Relaxed point defects in Na2ZrO3 (C2/c)

Each is one defect in a periodic cell, named by the atoms that it adds and removes. Nearby atoms may have rearranged, and its site needn't be the most stable one. Unless it was free, the lattice is the bulk crystal's, which may come from another functional.

Zr in place of one O atom (Na20O29Zr11, charge -2), loosely relaxed in r2SCAN:
60
Lattice="0 9.5102 0 8.2065 0 -4.9455 -6.6086 4.7551 -5.2592" pbc="T T T"
Zr 1.056 10.371 -8.901
Na 0.903 7.274 -8.636
Na 0.634 13.375 -8.579
O 2.19 5.354 -7.961
O -0.716 10.241 -7.669
O -1.073 7.219 -7.641
O 1.957 11.928 -7.579
O -1.285 13.599 -7.616
O 4.675 4.031 -7.44
O 1.632 8.946 -7.395
Na 2.861 7.212 -6.46
Na -3.084 7.252 -6.495
Zr -3.013 13.418 -6.491
Zr 2.871 4.025 -6.449
Na -3.207 10.26 -6.397
Na 3.069 10.355 -6.442
Na 6.001 5.493 -6.347
Na -0.26 5.569 -6.276
Zr -0.148 8.748 -6.285
Na -0.09 11.984 -6.288
Na 5.821 2.525 -6.209
Zr 5.823 8.582 -6.212
Zr -6.244 5.574 -5.428
O -4.744 13.56 -5.331
O 1.085 4.149 -5.201
O -2.299 5.449 -5.188
O -1.894 8.884 -5.157
O -2.207 11.899 -5.155
O 0.776 7.187 -5.129
O 4.126 8.894 -5.096
O -5.43 10.166 -5.081
O 3.818 2.43 -5.008
O 3.415 5.503 -5.032
O 6.978 4.141 -4.913
O 6.71 7.136 -4.907
O 6.467 0.734 -4.789
O 0.468 10.195 -4.844
Na 2.139 8.641 -4.176
Na 1.818 2.471 -3.964
Zr -3.966 5.621 -3.931
Na -4.183 8.72 -3.913
Na -4.27 11.838 -3.925
Na -1.231 4.038 -3.843
Na 4.682 4.13 -3.754
Zr 1.654 5.604 -3.754
Na -1.179 7.125 -3.815
Zr -1.421 10.48 -3.815
Zr 4.707 1.01 -3.733
Na 4.668 7.012 -3.723
O 3.049 0.625 -2.698
O -0.06 5.487 -2.651
Na 1.033 10.221 -2.674
O -0.475 2.373 -2.587
O -3.18 7.175 -2.552
O -3.06 10.194 -2.634
O 2.314 4.101 -2.485
O 2.63 7.146 -2.54
O -0.617 8.97 -2.24
Na 0.601 7.193 -1.233
Zr 0.579 3.68 -1.145

Zr in place of one O atom (Na20O29Zr11, charge -4), loosely relaxed in r2SCAN:
60
Lattice="0 9.5102 0 8.2065 0 -4.9455 -6.6086 4.7551 -5.2592" pbc="T T T"
Na 1.231 13.384 -9.135
Zr 0.999 10.441 -8.864
Zr 2.066 8.302 -8.672
Na 0.576 6.152 -8.326
O 2.283 5.202 -7.672
O -1.264 7.044 -7.703
O -0.843 10.291 -7.709
O -1.382 13.641 -7.578
O 1.966 11.972 -7.544
O 4.654 4.111 -7.44
Zr -0.013 8.681 -6.617
Na -2.883 10.29 -6.622
Na -3.049 7.272 -6.488
Na -0.091 12.047 -6.4
Zr -3.144 13.408 -6.401
Zr 2.892 3.851 -6.314
Na 5.899 5.576 -6.332
Zr 5.76 8.722 -6.296
Na 2.731 10.26 -6.285
Na 5.896 2.461 -6.216
Na 2.892 7.118 -6.155
Na -0.43 5.512 -6.074
O -4.942 7.164 -5.397
O -5.333 10.237 -5.278
O -4.889 13.612 -5.276
O -1.833 8.898 -5.195
O -2.164 11.937 -5.178
O 1.117 4.103 -5.148
O 7.005 4.122 -5.11
O -2.493 5.438 -5.083
O 6.626 7.271 -5.13
O 4.001 8.816 -5.084
O 3.76 2.333 -5.006
O 0.798 7.056 -4.987
O 0.611 10.257 -5.018
O 6.341 0.637 -4.872
O 3.488 5.4 -4.913
Na -3.709 8.939 -4.248
Na 4.884 3.996 -3.852
Zr -4.317 5.761 -3.89
Na -1.222 7.11 -3.869
Zr -1.136 10.373 -3.933
Na -4.221 11.773 -3.881
Na 1.705 2.334 -3.767
Zr 1.686 5.604 -3.79
Na 1.703 8.73 -3.848
Zr 4.536 0.845 -3.719
Na -1.472 4.004 -3.685
Na 4.706 7.067 -3.733
O -0.086 5.465 -2.663
O -3.294 7.223 -2.675
O -2.889 10.297 -2.703
O -0.319 2.397 -2.599
O 2.814 0.626 -2.534
O 2.365 4.118 -2.455
O 2.622 7.168 -2.483
O -0.611 8.889 -2.513
Na 0.626 0.803 -1.322
Zr 0.596 3.93 -1.268
Na 0.532 7.225 -1.303

Zr in place of one O atom (Na20O29Zr11, charge +3, atomic moments summing to 0.7 μB), loosely relaxed in r2SCAN:
60
Lattice="0 9.5102 0 8.2065 0 -4.9455 -6.6086 4.7551 -5.2592" pbc="T T T"
Na 0.951 6.975 -8.862
Zr 0.993 10.556 -8.933
Na 0.905 13.575 -8.823
Na -2.54 9.715 -7.708
O -0.485 10.051 -7.701
O 2.202 5.382 -7.564
O 4.811 7.131 -7.603
O -1.076 7.173 -7.632
O 1.883 11.901 -7.557
O -1.376 13.597 -7.585
O 4.537 4.083 -7.368
Na -0.113 5.467 -6.387
Na 5.904 5.554 -6.359
Na -3.164 7.164 -6.393
Zr -3.082 13.406 -6.407
Na 5.705 2.397 -6.331
Zr -0.196 8.527 -6.271
Na -0.149 11.967 -6.345
Zr 2.78 3.87 -6.193
Zr 5.727 8.709 -6.203
Na 2.856 7.109 -6.111
Na 2.578 10.228 -6.124
Na -3.597 10.426 -5.944
O -1.956 8.87 -5.295
O -4.868 13.546 -5.222
O -2.174 11.873 -5.104
O 3.688 2.334 -4.976
O 1.035 4.079 -5.045
O 7.038 4.157 -4.989
O -2.551 5.374 -5.027
O 0.736 7.1 -5.02
O -5.168 7.171 -5.044
O 4.014 8.852 -4.997
O 0.443 10.108 -4.981
O 6.324 0.707 -4.883
O 6.683 7.167 -4.937
O -5.406 10.067 -4.918
O 3.422 5.309 -4.728
Na 5.114 3.829 -4.132
Na -1.233 3.995 -3.886
Zr -1.239 10.376 -3.86
Zr -4.288 5.462 -3.836
Na -1.344 7.002 -3.815
Na -4.274 11.866 -3.773
Zr 4.575 0.844 -3.679
Na 1.688 2.262 -3.695
Zr 1.584 5.59 -3.711
Na 4.627 7.112 -3.726
Zr -4.439 8.67 -3.677
Na 1.655 8.718 -3.692
O -3.138 10.097 -2.841
O 2.87 0.632 -2.482
O -0.414 2.345 -2.502
O -0.131 5.406 -2.513
O -0.762 8.867 -2.485
O 2.61 7.036 -2.413
O 2.158 4.085 -2.271
Zr 0.412 3.814 -1.262
Na 0.489 7.303 -1.259
Na 0.505 0.71 -1.172

Zr in place of one O atom (Na20O29Zr11, charge +1, atomic moments summing to 0.7 μB), loosely relaxed in r2SCAN:
60
Lattice="0 9.5102 0 8.2065 0 -4.9455 -6.6086 4.7551 -5.2592" pbc="T T T"
Zr 1.036 10.524 -8.914
Na 0.964 13.56 -8.867
Na 0.971 6.969 -8.844
O -0.516 10.061 -7.697
O -1.078 7.168 -7.626
O -1.384 13.597 -7.58
O 2.179 5.364 -7.547
O 4.929 7.1 -7.452
O 1.878 11.907 -7.539
O 4.537 4.071 -7.325
Na -0.115 5.464 -6.389
Na -3.164 7.163 -6.429
Zr -3.128 13.436 -6.362
Na 5.731 2.4 -6.299
Na 5.947 5.51 -6.326
Zr -0.207 8.545 -6.27
Zr 5.731 8.661 -6.259
Na -0.159 11.979 -6.338
Zr 2.811 3.875 -6.216
Na 2.627 10.226 -6.173
Na 2.856 7.107 -6.136
Na -3.589 10.434 -5.917
O -1.999 8.857 -5.28
O -5.224 7.097 -5.184
O -4.867 13.548 -5.243
O 1.029 4.078 -5.051
O -5.472 10.178 -5.064
O -2.181 11.891 -5.105
O 3.692 2.314 -4.957
O 7.037 4.111 -4.951
O -2.549 5.416 -5.026
O 0.723 7.107 -5.027
O 4.014 8.836 -5.03
O 0.421 10.111 -4.975
O 6.336 0.696 -4.865
O 6.705 7.159 -4.906
O 3.427 5.312 -4.727
Na 5.097 3.826 -4.11
Na -1.284 4.007 -3.828
Zr -4.294 5.63 -3.798
Na -1.342 7.008 -3.814
Zr -4.451 8.601 -3.756
Zr -1.27 10.399 -3.823
Na -4.282 11.881 -3.768
Zr 4.596 0.811 -3.695
Na 1.667 2.26 -3.704
Zr 1.559 5.578 -3.716
Na 4.65 7.115 -3.739
Na 1.654 8.715 -3.697
O -3.136 10.12 -2.78
O -0.131 5.425 -2.552
O 2.866 0.632 -2.501
O -0.443 2.329 -2.531
Na 4.044 5.018 -2.451
O -0.745 8.849 -2.493
O 2.611 7.032 -2.421
O 2.174 4.071 -2.31
Na 0.493 7.276 -1.25
Na 0.482 0.703 -1.175
Zr 0.482 3.831 -1.184

Zr in place of one O atom (Na20O29Zr11, charge +5, atomic moments summing to 0.4 μB), loosely relaxed in r2SCAN:
60
Lattice="0 9.5102 0 8.2065 0 -4.9455 -6.6086 4.7551 -5.2592" pbc="T T T"
Na 0.86 7.025 -8.952
Zr 0.953 10.618 -9.023
Na 0.797 13.619 -8.797
Zr 3.455 8.779 -8.496
O -1.041 7.219 -7.671
O 4.689 7.28 -7.654
O -1.422 13.634 -7.677
O 2.142 5.44 -7.626
O 1.699 8.878 -7.565
O 1.78 11.908 -7.624
O 4.471 4.091 -7.443
Na -3.198 7.347 -6.964
Zr -3.127 13.45 -6.485
Na -0.188 5.5 -6.387
Na -0.207 12.096 -6.364
Na 5.668 2.515 -6.304
Na 5.662 5.57 -6.273
Zr -0.111 8.533 -6.328
Na -3.396 10.342 -6.29
Zr 2.726 3.916 -6.215
Zr 5.802 8.764 -6.228
Na 2.769 7.153 -6.147
Na 2.476 10.384 -6.058
O -1.839 9.056 -5.452
O -4.951 13.608 -5.284
O 3.998 8.939 -5.185
O -2.229 11.933 -5.151
O 1.019 4.138 -5.088
O -2.602 5.36 -5.066
O 0.688 7.176 -5.067
O 0.42 10.227 -5.069
O 6.329 0.733 -4.969
O 3.667 2.433 -4.972
O 6.957 4.224 -4.956
O 6.615 7.207 -4.976
O -5.096 7.358 -5.038
O -5.417 10.143 -4.961
O 3.388 5.416 -4.892
Na -2.795 7.396 -4.83
Zr -1.287 10.473 -3.974
Na -1.254 4.07 -3.919
Zr -4.396 5.388 -3.866
Na -4.263 11.869 -3.883
Zr 4.546 0.874 -3.777
Na 1.587 2.317 -3.772
Na 4.811 4.058 -3.837
Na 4.477 7.149 -3.782
Zr 1.694 5.607 -3.703
Na 1.534 8.801 -3.697
Na -1.026 7.04 -3.57
O -3.248 10.035 -2.899
O 2.85 0.676 -2.591
O -0.456 2.433 -2.528
O -0.118 5.456 -2.504
O 2.524 7.158 -2.484
O -0.778 8.966 -2.537
O 2.132 4.146 -2.364
Zr 0.345 3.912 -1.321
Na 0.494 0.805 -1.249
Na 0.537 7.321 -1.234

Zr in place of one O atom (Na20O29Zr11, charge +7, atomic moments summing to 0.9 μB), loosely relaxed in r2SCAN:
60
Lattice="0 9.5102 0 8.2065 0 -4.9455 -6.6086 4.7551 -5.2592" pbc="T T T"
Na 0.682 7.13 -8.967
Zr 0.973 10.569 -8.981
Na 0.912 13.599 -8.716
O 2.679 6.997 -8.25
O -1.125 7.054 -7.577
O -0.251 9.755 -7.644
O -1.377 13.487 -7.614
Na -2.421 10.049 -7.453
O 1.858 11.881 -7.518
O 4.237 4.214 -7.357
Na -3.181 7.129 -6.631
Zr -3.099 13.323 -6.482
Na 5.691 2.425 -6.293
Na 5.775 5.515 -6.298
Na -0.152 11.878 -6.334
Na -0.365 5.384 -6.206
Na 2.965 7.068 -6.076
Zr -0.425 8.369 -6.11
Zr 5.879 8.709 -6.145
Na 2.522 10.111 -6.15
Zr 2.79 3.631 -5.998
Na -3.885 10.547 -5.905
O -4.97 7.162 -5.353
O -4.882 13.529 -5.207
O 1.031 4.048 -5.064
O 0.748 7.071 -5.085
O -2.239 8.75 -5.141
O 4.053 8.848 -5.123
O -2.229 11.811 -5.14
O 6.996 4.185 -5.013
O -2.504 5.364 -5.046
O 0.291 10.015 -4.985
O 6.371 0.699 -4.851
O 3.669 2.248 -4.93
O 6.716 7.181 -4.9
O 3.429 5.254 -4.756
O -5.424 9.854 -4.644
Na 5.039 3.823 -3.966
Na -1.139 3.979 -3.97
Zr -4.177 5.431 -3.991
Na 4.569 7.107 -3.854
Zr -4.014 8.481 -3.907
Zr -1.278 10.44 -3.798
Zr 4.588 0.729 -3.671
Zr 1.655 5.555 -3.7
Na -1.221 6.935 -3.669
Na 1.543 8.705 -3.672
Na -4.31 11.832 -3.683
Na 1.644 2.179 -3.617
O -3.177 10.016 -2.779
O -3.137 7.238 -2.585
O 2.875 0.54 -2.524
O -0.46 2.375 -2.51
O -0.093 5.413 -2.499
O -0.709 8.922 -2.478
O 2.61 7.06 -2.447
O 2.208 4.162 -2.247
Zr 0.37 3.843 -1.301
Na 0.475 7.355 -1.301
Na 0.528 0.733 -1.193

Zr in place of one O atom (Na20O29Zr11, charge -1, atomic moments summing to 0.6 μB), loosely relaxed in r2SCAN:
60
Lattice="0 9.5102 0 8.2065 0 -4.9455 -6.6086 4.7551 -5.2592" pbc="T T T"
Zr 1.067 10.375 -8.895
Na 0.901 7.267 -8.636
Na 0.62 13.374 -8.553
O 2.208 5.343 -7.958
O -0.714 10.223 -7.675
O -1.077 7.22 -7.639
O 1.955 11.911 -7.591
O -1.293 13.595 -7.6
O 4.664 4.025 -7.438
O 1.628 8.945 -7.405
Na 2.864 7.216 -6.456
Na -3.096 7.253 -6.492
Na 3.077 10.344 -6.452
Zr -3.013 13.402 -6.508
Zr 2.866 4.018 -6.443
Na -3.195 10.25 -6.416
Na 5.984 5.492 -6.33
Na -0.273 5.575 -6.273
Zr -0.151 8.749 -6.284
Na -0.083 11.973 -6.295
Na 5.816 2.519 -6.212
Zr 5.826 8.584 -6.212
Zr -6.219 5.546 -5.394
O -4.757 13.556 -5.362
O 1.083 4.157 -5.208
O -2.318 5.454 -5.191
O -2.21 11.894 -5.157
O 0.78 7.188 -5.121
O -1.9 8.883 -5.144
O 4.141 8.906 -5.084
O -5.433 10.163 -5.092
O 3.814 2.416 -5.002
O 3.415 5.496 -5.029
O 6.995 4.128 -4.929
O 6.723 7.141 -4.9
O 6.484 0.74 -4.753
O 0.459 10.184 -4.844
Na 2.138 8.654 -4.172
Na 1.806 2.474 -3.976
Na -1.228 4.049 -3.863
Zr -3.94 5.609 -3.908
Na -4.185 8.718 -3.917
Na -4.272 11.836 -3.931
Na 4.685 4.122 -3.765
Zr 1.658 5.606 -3.774
Na -1.17 7.127 -3.803
Zr -1.428 10.485 -3.823
Zr 4.696 1.012 -3.728
Na 4.673 7.008 -3.726
O 3.047 0.627 -2.671
Na 1.029 10.26 -2.668
O -0.489 2.399 -2.628
O -0.053 5.476 -2.649
O -3.054 10.181 -2.633
O 2.298 4.104 -2.481
O -3.169 7.18 -2.541
O 2.638 7.153 -2.541
O -0.605 9.009 -2.205
Zr 0.563 3.73 -1.188
Na 0.601 7.19 -1.245

Zr in place of one O atom (Na20O29Zr11, charge -3, atomic moments summing to 0.6 μB), loosely relaxed in r2SCAN:
60
Lattice="0 9.5102 0 8.2065 0 -4.9455 -6.6086 4.7551 -5.2592" pbc="T T T"
Na 1.224 13.398 -9.127
Zr 0.979 10.448 -8.84
Zr 2.095 8.269 -8.705
Na 0.587 6.185 -8.378
O -1.212 7.066 -7.684
O -0.832 10.289 -7.696
O 2.271 5.257 -7.643
O -1.39 13.644 -7.578
O 4.64 4.121 -7.453
O 1.957 11.983 -7.549
Zr 0 8.655 -6.58
Na -2.88 10.293 -6.629
Na -3.034 7.268 -6.513
Na -0.102 12.053 -6.389
Zr -3.144 13.4 -6.403
Zr 2.892 3.865 -6.312
Na 5.888 5.565 -6.314
Zr 5.768 8.719 -6.296
Na 2.75 10.268 -6.293
Na 5.891 2.462 -6.216
Na 2.912 7.141 -6.151
Na -0.427 5.491 -6.075
O -4.908 7.178 -5.417
O -4.892 13.615 -5.27
O -1.805 8.909 -5.218
O -5.356 10.165 -5.209
O -2.179 11.938 -5.175
O 1.121 4.101 -5.146
O 7.026 4.105 -5.061
O -2.504 5.437 -5.087
O 6.629 7.26 -5.129
O 4.008 8.833 -5.079
O 3.761 2.342 -5.002
O 0.794 7.061 -5.024
O 0.587 10.238 -5.035
O 6.337 0.636 -4.88
O 3.487 5.41 -4.911
Na -3.678 8.92 -4.267
Zr -4.318 5.755 -3.901
Na -1.229 7.103 -3.867
Zr -1.143 10.385 -3.922
Na -4.231 11.767 -3.877
Na 1.711 2.328 -3.786
Na 4.86 3.999 -3.835
Zr 1.691 5.603 -3.797
Na 1.673 8.729 -3.828
Zr 4.534 0.838 -3.726
Na -1.482 4.008 -3.688
Na 4.701 7.073 -3.728
O -0.084 5.462 -2.663
O -3.337 7.238 -2.677
O -2.893 10.293 -2.713
O -0.318 2.401 -2.605
O 2.825 0.636 -2.549
O 2.359 4.127 -2.461
O 2.608 7.166 -2.477
O -0.617 8.887 -2.515
Na 0.637 0.802 -1.331
Zr 0.592 3.915 -1.293
Na 0.535 7.198 -1.278

Zr in place of one Na atom (Na19O30Zr11, charge +3), relaxed in r2SCAN:
60
Lattice="0 9.5102 0 8.2065 0 -4.9455 -6.6086 4.7551 -5.2592" pbc="T T T"
Na 1.053 13.475 -8.959
Zr 1.03 7.051 -8.94
Zr 1.03 10.45 -8.941
O 2.106 5.613 -7.823
O -0.81 7.112 -7.817
O -0.656 10.149 -7.755
O 1.622 8.674 -7.672
O 1.929 11.847 -7.645
O -1.344 13.612 -7.648
O 4.482 4.122 -7.507
Na -3.073 7.241 -6.47
Na -3.074 10.269 -6.468
Zr -3.072 13.374 -6.47
Zr 5.842 8.578 -6.374
Na 2.904 10.193 -6.406
Na -0.123 12.003 -6.412
Na 5.762 2.476 -6.33
Na -0.188 5.504 -6.327
Na 2.909 7.231 -6.289
Zr -0.103 8.716 -6.304
Zr 2.83 3.82 -6.248
Na 5.761 5.438 -6.212
O -4.801 13.614 -5.286
O 1.103 4.115 -5.17
O -1.841 8.845 -5.244
O -5.488 10.149 -5.183
O -2.17 11.898 -5.166
O 3.722 2.391 -5.064
O -2.497 5.444 -5.111
O -5.336 7.113 -5.125
O 0.818 7.154 -5.085
O 4.188 8.878 -5.117
O 7.054 3.921 -4.951
O 3.444 5.396 -4.993
O 6.743 7.092 -4.979
O 0.498 10.185 -5.038
O 6.566 0.853 -4.801
Na -1.175 4.026 -3.957
Na -4.156 8.764 -4.007
Zr -4.181 5.555 -3.934
Na -1.241 7.026 -3.867
Na -4.225 11.776 -3.939
Na 1.702 2.27 -3.81
Zr 1.727 5.669 -3.833
Zr -1.264 10.427 -3.845
Zr 4.646 0.792 -3.739
Na 4.617 4.008 -3.667
Na 4.692 7.022 -3.734
Na 1.642 8.781 -3.727
O -2.978 10.152 -2.685
O 2.958 0.689 -2.568
O -0.355 2.399 -2.592
O -0.034 5.43 -2.642
O -3.257 7.145 -2.613
O 2.632 7.143 -2.513
O -0.638 8.871 -2.509
O 2.309 4.088 -2.436
Na 0.661 0.749 -1.359
Zr 0.572 3.963 -1.377
Na 0.585 7.243 -1.269
